Relaxed crystal structures

YCu16In8B7Se32 (P-4), relaxed in r2SCANh:
{"group": "P-4", "cell": {"a": 11.119, "c": 10.944}, "sites": [["Y", "1a", 0, 0, 0], ["B", "1c", 0.5, 0.5, 0], ["B", "2g", 0, 0.5, 0.0006], ["B", "4h", 0.252, 0.252, 0.4969], ["Cu", "1b", 0, 0, 0.5], ["Cu", "1d", 0.5, 0.5, 0.5], ["Cu", "2g", 0, 0.5, 0.4987], ["Cu", "4h", 0.2583, 0.2616, 0.0051], ["Cu", "4h", 0.0029, 0.2591, 0.2606], ["Cu", "4h", 0.5, 0.2501, 0.249], ["In", "4h", 0.2622, -0.0017, 0.2606], ["In", "4h", 0.2508, 0.5027, 0.2498], ["Se", "4h", 0.1346, 0.852, 0.1351], ["Se", "4h", 0.6027, 0.8827, 0.1085], ["Se", "4h", 0.1034, 0.3835, 0.1105], ["Se", "4h", 0.6004, 0.3835, 0.1076], ["Se", "4h", 0.3566, 0.1352, 0.602], ["Se", "4h", 0.8532, 0.1343, 0.6085], ["Se", "4h", 0.3549, 0.631, 0.6111], ["Se", "4h", 0.8487, 0.6261, 0.6009]]}

CaCu16In8B7Se31Br (P1), relaxed in r2SCANh:
{"group": "P1", "cell": {"a": 11.123, "b": 11.117, "c": 10.966, "alpha": 90.01, "beta": 89.87, "gamma": 90.1}, "sites": [["Ca", "1a", 0.0131, 0.983, 0.006], ["Br", "1a", 0.1543, 0.8469, 0.154], ["B", "1a", 0.5018, 0.499, -0.0004], ["B", "1a", 0.0006, 0.5018, 0.0005], ["B", "1a", 0.5006, -0.0011, 0.999], ["B", "1a", 0.2508, 0.2544, 0.4993], ["B", "1a", 0.7472, 0.7484, 0.4964], ["B", "1a", 0.2509, 0.7477, 0.5063], ["B", "1a", 0.7482, 0.2524, 0.5031], ["Cu", "1a", -0.0013, 0.0002, 0.5014], ["Cu", "1a", 0.5008, 0.4997, 0.5004], ["Cu", "1a", -0.0008, 0.498, 0.4991], ["Cu", "1a", 0.5013, 0.0016, 0.5004], ["Cu", "1a", 0.254, 0.2651, 0.0011], ["Cu", "1a", 0.7407, 0.7424, 0.0011], ["Cu", "1a", 0.2723, 0.7308, 0.9791], ["Cu", "1a", 0.7415, 0.257, 0.9984], ["Cu", "1a", -0.0001, 0.2573, 0.2579], ["Cu", "1a", 0.9853, 0.722, 0.2743], ["Cu", "1a", 0.2571, 0.9995, 0.7391], ["Cu", "1a", 0.7392, 0.0039, 0.7385], ["Cu", "1a", 0.4994, 0.2495, 0.2489], ["Cu", "1a", 0.5022, 0.7487, 0.2479], ["Cu", "1a", 0.25, 0.5004, 0.7526], ["Cu", "1a", 0.751, 0.5, 0.7503], ["In", "1a", 0.2835, 0.0141, 0.2795], ["In", "1a", 0.7426, 0.0065, 0.255], ["In", "1a", 0.9918, 0.7422, 0.7399], ["In", "1a", 0.0028, 0.2575, 0.7448], ["In", "1a", 0.2517, 0.5009, 0.2493], ["In", "1a", 0.7501, 0.4975, 0.2494], ["In", "1a", 0.5041, 0.748, 0.7504], ["In", "1a", 0.4974, 0.2501, 0.7505], ["Se", "1a", 0.873, 0.1434, 0.1274], ["Se", "1a", 0.8502, 0.8698, 0.8647], ["Se", "1a", 0.1481, 0.1329, 0.8676], ["Se", "1a", 0.6021, 0.8839, 0.109], ["Se", "1a", 0.396, 0.1195, 0.1048], ["Se", "1a", 0.8835, 0.399, 0.8918], ["Se", "1a", 0.1158, 0.6062, 0.8898], ["Se", "1a", 0.1024, 0.3854, 0.1105], ["Se", "1a", 0.8957, 0.6196, 0.1083], ["Se", "1a", 0.3832, 0.897, 0.8878], ["Se", "1a", 0.6162, 0.1037, 0.8901], ["Se", "1a", 0.6018, 0.383, 0.1076], ["Se", "1a", 0.4015, 0.6151, 0.1078], ["Se", "1a", 0.3844, 0.3999, 0.8923], ["Se", "1a", 0.6178, 0.6001, 0.8924], ["Se", "1a", 0.3565, 0.1361, 0.6013], ["Se", "1a", 0.6427, 0.8648, 0.6016], ["Se", "1a", 0.1374, 0.6401, 0.4003], ["Se", "1a", 0.865, 0.3564, 0.397], ["Se", "1a", 0.8527, 0.1352, 0.6088], ["Se", "1a", 0.1464, 0.8657, 0.6092], ["Se", "1a", 0.1324, 0.1495, 0.393], ["Se", "1a", 0.8644, 0.8548, 0.3913], ["Se", "1a", 0.355, 0.6304, 0.612], ["Se", "1a", 0.6452, 0.3689, 0.6113], ["Se", "1a", 0.631, 0.6446, 0.3885], ["Se", "1a", 0.3692, 0.355, 0.3897], ["Se", "1a", 0.8483, 0.6263, 0.599], ["Se", "1a", 0.1494, 0.3739, 0.6038], ["Se", "1a", 0.6278, 0.1508, 0.3976], ["Se", "1a", 0.3773, 0.8447, 0.4022]]}

PbCu16In8B7Se31Cl (P1), relaxed in r2SCANh:
{"group": "P1", "cell": {"a": 11.135, "b": 11.095, "c": 10.935, "alpha": 90.22, "beta": 89.62, "gamma": 90.8}, "sites": [["Pb", "1a", 0.0117, 0.9746, 0.0333], ["Cl", "1a", 0.1841, 0.82, 0.1663], ["B", "1a", 0.502, 0.4983, 0.0014], ["B", "1a", 0.0012, 0.5036, 0.0004], ["B", "1a", 0.4991, 0.999, 0.9989], ["B", "1a", 0.2504, 0.2509, 0.4977], ["B", "1a", 0.7505, 0.7483, 0.4957], ["B", "1a", 0.2528, 0.7458, 0.5085], ["B", "1a", 0.7479, 0.2532, 0.5016], ["Cu", "1a", 1.0006, -0.0012, 0.4974], ["Cu", "1a", 0.5008, 0.4988, 0.5], ["Cu", "1a", 0.9995, 0.495, 0.504], ["Cu", "1a", 0.5038, 0.0024, 0.506], ["Cu", "1a", 0.2488, 0.2616, -0.0026], ["Cu", "1a", 0.7437, 0.7459, -0.0023], ["Cu", "1a", 0.272, 0.7321, 0.9831], ["Cu", "1a", 0.7376, 0.2616, 0.9921], ["Cu", "1a", -0.0001, 0.2554, 0.2569], ["Cu", "1a", 0.9969, 0.7273, 0.2708], ["Cu", "1a", 0.2556, 0.9995, 0.7437], ["Cu", "1a", 0.7383, 0.0073, 0.7385], ["Cu", "1a", 0.4975, 0.2474, 0.248], ["Cu", "1a", 0.5034, 0.7484, 0.2508], ["Cu", "1a", 0.2494, 0.4977, 0.7537], ["Cu", "1a", 0.7512, 0.5013, 0.75], ["In", "1a", 0.2797, 0.0004, 0.2746], ["In", "1a", 0.741, 0.0063, 0.2555], ["In", "1a", 0.9943, 0.7451, 0.7437], ["In", "1a", -0.0007, 0.2542, 0.7463], ["In", "1a", 0.2516, 0.5014, 0.2505], ["In", "1a", 0.7527, 0.4988, 0.2479], ["In", "1a", 0.5048, 0.747, 0.7512], ["In", "1a", 0.4964, 0.2508, 0.7495], ["Se", "1a", 0.8649, 0.1509, 0.1242], ["Se", "1a", 0.854, 0.8797, 0.8653], ["Se", "1a", 0.1363, 0.1236, 0.8727], ["Se", "1a", 0.6014, 0.884, 0.1077], ["Se", "1a", 0.3926, 0.1164, 0.1047], ["Se", "1a", 0.8835, 0.4009, 0.8902], ["Se", "1a", 0.1174, 0.6072, 0.8898], ["Se", "1a", 0.1017, 0.3864, 0.1094], ["Se", "1a", 0.8989, 0.6233, 0.1074], ["Se", "1a", 0.3829, 0.8961, 0.8874], ["Se", "1a", 0.6143, 0.105, 0.8886], ["Se", "1a", 0.6012, 0.3831, 0.1083], ["Se", "1a", 0.4033, 0.6143, 0.108], ["Se", "1a", 0.3836, 0.3981, 0.8932], ["Se", "1a", 0.6186, 0.6003, 0.8926], ["Se", "1a", 0.3539, 0.1348, 0.6027], ["Se", "1a", 0.6462, 0.8636, 0.6025], ["Se", "1a", 0.137, 0.6373, 0.4046], ["Se", "1a", 0.866, 0.3572, 0.3956], ["Se", "1a", 0.8518, 0.1352, 0.605], ["Se", "1a", 0.1478, 0.8656, 0.6093], ["Se", "1a", 0.133, 0.1444, 0.3878], ["Se", "1a", 0.8676, 0.8555, 0.3869], ["Se", "1a", 0.3554, 0.6282, 0.6134], ["Se", "1a", 0.6457, 0.3696, 0.6103], ["Se", "1a", 0.6334, 0.6441, 0.3885], ["Se", "1a", 0.3684, 0.3536, 0.3889], ["Se", "1a", 0.8507, 0.6289, 0.6006], ["Se", "1a", 0.149, 0.3685, 0.6049], ["Se", "1a", 0.6261, 0.1509, 0.3973], ["Se", "1a", 0.3811, 0.8447, 0.4078]]}

PbCu16In8B7Se31Br (P1), relaxed in r2SCANh:
{"group": "P1", "cell": {"a": 11.153, "b": 11.12, "c": 10.941, "alpha": 90.16, "beta": 89.72, "gamma": 90.88}, "sites": [["Pb", "1a", 0.0064, 0.9829, 0.0343], ["Br", "1a", 0.1811, 0.8184, 0.162], ["B", "1a", 0.5026, 0.4977, 0.0015], ["B", "1a", 0.0011, 0.5023, 0.0002], ["B", "1a", 0.4999, 0.9989, 0.9986], ["B", "1a", 0.2502, 0.2518, 0.498], ["B", "1a", 0.7501, 0.7486, 0.4959], ["B", "1a", 0.2527, 0.7457, 0.5089], ["B", "1a", 0.7479, 0.2532, 0.5024], ["Cu", "1a", 1.0003, -0.0009, 0.4972], ["Cu", "1a", 0.5009, 0.4989, 0.4998], ["Cu", "1a", 0.9985, 0.4952, 0.5058], ["Cu", "1a", 0.503, 0.0026, 0.5068], ["Cu", "1a", 0.2498, 0.2612, -0.0026], ["Cu", "1a", 0.7436, 0.7453, -0.0021], ["Cu", "1a", 0.2768, 0.7271, 0.974], ["Cu", "1a", 0.7357, 0.2629, 0.9898], ["Cu", "1a", 0.0001, 0.2574, 0.2583], ["Cu", "1a", 0.9935, 0.7241, 0.2736], ["Cu", "1a", 0.2553, 0.9994, 0.7433], ["Cu", "1a", 0.739, 0.0067, 0.7385], ["Cu", "1a", 0.498, 0.2477, 0.2488], ["Cu", "1a", 0.503, 0.7485, 0.2508], ["Cu", "1a", 0.2509, 0.4972, 0.7534], ["Cu", "1a", 0.7513, 0.5013, 0.75], ["In", "1a", 0.2828, 0.0048, 0.2774], ["In", "1a", 0.74, 0.0068, 0.2564], ["In", "1a", 0.9944, 0.7457, 0.744], ["In", "1a", 0, 0.2546, 0.746], ["In", "1a", 0.2518, 0.5021, 0.2506], ["In", "1a", 0.7521, 0.4982, 0.2484], ["In", "1a", 0.5063, 0.7466, 0.7507], ["In", "1a", 0.4966, 0.2508, 0.7494], ["Se", "1a", 0.8599, 0.1569, 0.1279], ["Se", "1a", 0.8538, 0.8789, 0.8657], ["Se", "1a", 0.1371, 0.1242, 0.872], ["Se", "1a", 0.6016, 0.8841, 0.1077], ["Se", "1a", 0.3942, 0.117, 0.1041], ["Se", "1a", 0.8835, 0.4, 0.8896], ["Se", "1a", 0.1166, 0.6049, 0.8875], ["Se", "1a", 0.1024, 0.3862, 0.1092], ["Se", "1a", 0.8983, 0.6213, 0.1073], ["Se", "1a", 0.3847, 0.8963, 0.8852], ["Se", "1a", 0.6148, 0.1048, 0.8879], ["Se", "1a", 0.601, 0.383, 0.1082], ["Se", "1a", 0.4041, 0.6136, 0.1068], ["Se", "1a", 0.3842, 0.3977, 0.8931], ["Se", "1a", 0.619, 0.5998, 0.8926], ["Se", "1a", 0.3535, 0.1355, 0.6029], ["Se", "1a", 0.6465, 0.8638, 0.6021], ["Se", "1a", 0.1369, 0.6358, 0.4065], ["Se", "1a", 0.8656, 0.3578, 0.3971], ["Se", "1a", 0.852, 0.1353, 0.6054], ["Se", "1a", 0.1478, 0.8653, 0.6091], ["Se", "1a", 0.133, 0.1455, 0.3885], ["Se", "1a", 0.8669, 0.8554, 0.3872], ["Se", "1a", 0.356, 0.6283, 0.6135], ["Se", "1a", 0.6457, 0.3695, 0.6105], ["Se", "1a", 0.6333, 0.6441, 0.3882], ["Se", "1a", 0.3684, 0.3539, 0.3888], ["Se", "1a", 0.8502, 0.6296, 0.6011], ["Se", "1a", 0.1495, 0.3689, 0.605], ["Se", "1a", 0.6257, 0.1509, 0.3986], ["Se", "1a", 0.3814, 0.8447, 0.4085]]}

PbCu16In8B7HSe31 (P1), relaxed in r2SCANh:
{"group": "P1", "cell": {"a": 11.071, "b": 11.029, "c": 10.869, "alpha": 90.13, "beta": 90.05, "gamma": 91.09}, "sites": [["Pb", "1a", 0.0219, 0.9796, 0.0446], ["H", "1a", 0.2104, 0.8171, 0.1398], ["B", "1a", 0.5024, 0.5003, 0.0021], ["B", "1a", 0.0039, 0.5031, -0.0015], ["B", "1a", 0.4962, 0.9983, 1.001], ["B", "1a", 0.2495, 0.2464, 0.4931], ["B", "1a", 0.7495, 0.7519, 0.4967], ["B", "1a", 0.2537, 0.7481, 0.5027], ["B", "1a", 0.7475, 0.2539, 0.5015], ["Cu", "1a", -0.0035, 0.9973, 0.4916], ["Cu", "1a", 0.5005, 0.4989, 0.4999], ["Cu", "1a", 0.0001, 0.505, 0.4964], ["Cu", "1a", 0.5016, 0.0012, 0.5039], ["Cu", "1a", 0.2541, 0.2572, 0.9985], ["Cu", "1a", 0.7487, 0.7475, 0.9995], ["Cu", "1a", 0.2542, 0.7424, 0.012], ["Cu", "1a", 0.7364, 0.2612, 0.9927], ["Cu", "1a", -0.0011, 0.2538, 0.2567], ["Cu", "1a", 0.0923, 0.7414, 0.1924], ["Cu", "1a", 0.2571, 0.9972, 0.7446], ["Cu", "1a", 0.7424, 0.0055, 0.7444], ["Cu", "1a", 0.4971, 0.2487, 0.2457], ["Cu", "1a", 0.5021, 0.7507, 0.252], ["Cu", "1a", 0.2487, 0.4961, 0.75], ["Cu", "1a", 0.7503, 0.5043, 0.7511], ["In", "1a", 0.2509, 0.9721, 0.2465], ["In", "1a", 0.7411, 0.0034, 0.2611], ["In", "1a", 0.9986, 0.7471, 0.7448], ["In", "1a", 0.9995, 0.2564, 0.7446], ["In", "1a", 0.2488, 0.4976, 0.251], ["In", "1a", 0.7591, 0.5082, 0.2489], ["In", "1a", 0.4997, 0.7483, 0.753], ["In", "1a", 0.496, 0.2508, 0.7489], ["Se", "1a", 0.8637, 0.1469, 0.1237], ["Se", "1a", 0.8648, 0.8839, 0.8743], ["Se", "1a", 0.1363, 0.1222, 0.8719], ["Se", "1a", 0.6022, 0.8835, 0.1081], ["Se", "1a", 0.3895, 0.1112, 0.109], ["Se", "1a", 0.8832, 0.4017, 0.8897], ["Se", "1a", 0.1227, 0.6072, 0.8906], ["Se", "1a", 0.1024, 0.3815, 0.1062], ["Se", "1a", 0.9148, 0.6293, 0.1085], ["Se", "1a", 0.3763, 0.8922, 0.8944], ["Se", "1a", 0.6118, 0.1034, 0.8896], ["Se", "1a", 0.6046, 0.3865, 0.1101], ["Se", "1a", 0.4016, 0.6137, 0.1116], ["Se", "1a", 0.3842, 0.3988, 0.8926], ["Se", "1a", 0.6195, 0.6037, 0.8943], ["Se", "1a", 0.3529, 0.1331, 0.602], ["Se", "1a", 0.6441, 0.8659, 0.606], ["Se", "1a", 0.1333, 0.6511, 0.3896], ["Se", "1a", 0.8668, 0.3585, 0.3945], ["Se", "1a", 0.8515, 0.1346, 0.6048], ["Se", "1a", 0.1484, 0.8667, 0.6059], ["Se", "1a", 0.1324, 0.1377, 0.381], ["Se", "1a", 0.867, 0.8498, 0.384], ["Se", "1a", 0.3538, 0.6285, 0.6089], ["Se", "1a", 0.646, 0.3705, 0.6105], ["Se", "1a", 0.6319, 0.6451, 0.39], ["Se", "1a", 0.3681, 0.3521, 0.3882], ["Se", "1a", 0.851, 0.6316, 0.6025], ["Se", "1a", 0.1472, 0.3691, 0.5975], ["Se", "1a", 0.6248, 0.152, 0.3967], ["Se", "1a", 0.3757, 0.8499, 0.3995]]}

SrCu16In8B7HSe31 (P1), relaxed in r2SCANh:
{"group": "P1", "cell": {"a": 11.034, "b": 11.033, "c": 10.947, "alpha": 90.19, "beta": 89.57, "gamma": 90.63}, "sites": [["Sr", "1a", 0.0403, 0.9429, 0.0236], ["H", "1a", 0.1885, 0.8292, 0.147], ["B", "1a", 0.5027, 0.5003, -0.0008], ["B", "1a", 0.0035, 0.5058, -0.0022], ["B", "1a", 0.4969, 0.9985, 1.0012], ["B", "1a", 0.2507, 0.2489, 0.497], ["B", "1a", 0.7488, 0.7499, 0.493], ["B", "1a", 0.2534, 0.747, 0.505], ["B", "1a", 0.7475, 0.2531, 0.4998], ["Cu", "1a", -0.0052, 0.9959, 0.495], ["Cu", "1a", 0.5012, 0.4988, 0.5002], ["Cu", "1a", -0.0006, 0.4983, 0.4939], ["Cu", "1a", 0.501, 0.0019, 0.4981], ["Cu", "1a", 0.2529, 0.2615, 0.9982], ["Cu", "1a", 0.749, 0.749, 1.0006], ["Cu", "1a", 0.2526, 0.7449, 0.0218], ["Cu", "1a", 0.7462, 0.2544, 1.001], ["Cu", "1a", -0.0019, 0.2494, 0.2511], ["Cu", "1a", 0.0903, 0.7279, 0.2015], ["Cu", "1a", 0.2549, 0.9974, 0.7449], ["Cu", "1a", 0.7332, 0.0059, 0.7359], ["Cu", "1a", 0.4994, 0.2502, 0.2451], ["Cu", "1a", 0.5047, 0.7484, 0.2476], ["Cu", "1a", 0.2481, 0.4993, 0.7521], ["Cu", "1a", 0.7497, 0.5028, 0.7502], ["In", "1a", 0.2674, 0.9899, 0.2644], ["In", "1a", 0.7478, 0.006, 0.2559], ["In", "1a", 0.991, 0.7434, 0.7376], ["In", "1a", 0.9992, 0.256, 0.7445], ["In", "1a", 0.2491, 0.4941, 0.2513], ["In", "1a", 0.7576, 0.5042, 0.2475], ["In", "1a", 0.5003, 0.7488, 0.7538], ["In", "1a", 0.4962, 0.2491, 0.7494], ["Se", "1a", 0.8809, 0.1304, 0.1152], ["Se", "1a", 0.8526, 0.8783, 0.8596], ["Se", "1a", 0.1396, 0.1297, 0.8692], ["Se", "1a", 0.6027, 0.8854, 0.1091], ["Se", "1a", 0.3903, 0.1164, 0.1072], ["Se", "1a", 0.8835, 0.4032, 0.891], ["Se", "1a", 0.1209, 0.6135, 0.8923], ["Se", "1a", 0.1011, 0.3837, 0.1063], ["Se", "1a", 0.9118, 0.6303, 0.1094], ["Se", "1a", 0.3747, 0.8929, 0.898], ["Se", "1a", 0.6129, 0.1037, 0.8911], ["Se", "1a", 0.6057, 0.3853, 0.1069], ["Se", "1a", 0.4006, 0.6126, 0.1126], ["Se", "1a", 0.3842, 0.4003, 0.8918], ["Se", "1a", 0.62, 0.6047, 0.8946], ["Se", "1a", 0.3545, 0.1326, 0.6014], ["Se", "1a", 0.6393, 0.8645, 0.5998], ["Se", "1a", 0.1352, 0.6469, 0.3943], ["Se", "1a", 0.8671, 0.3548, 0.3908], ["Se", "1a", 0.8504, 0.135, 0.6048], ["Se", "1a", 0.1477, 0.866, 0.6072], ["Se", "1a", 0.131, 0.142, 0.3868], ["Se", "1a", 0.8678, 0.8495, 0.3833], ["Se", "1a", 0.3548, 0.629, 0.6107], ["Se", "1a", 0.6453, 0.3695, 0.61], ["Se", "1a", 0.6314, 0.6436, 0.3876], ["Se", "1a", 0.3697, 0.3522, 0.3898], ["Se", "1a", 0.8483, 0.6261, 0.5961], ["Se", "1a", 0.1473, 0.3718, 0.5999], ["Se", "1a", 0.6272, 0.1511, 0.3936], ["Se", "1a", 0.3782, 0.8444, 0.3997]]}
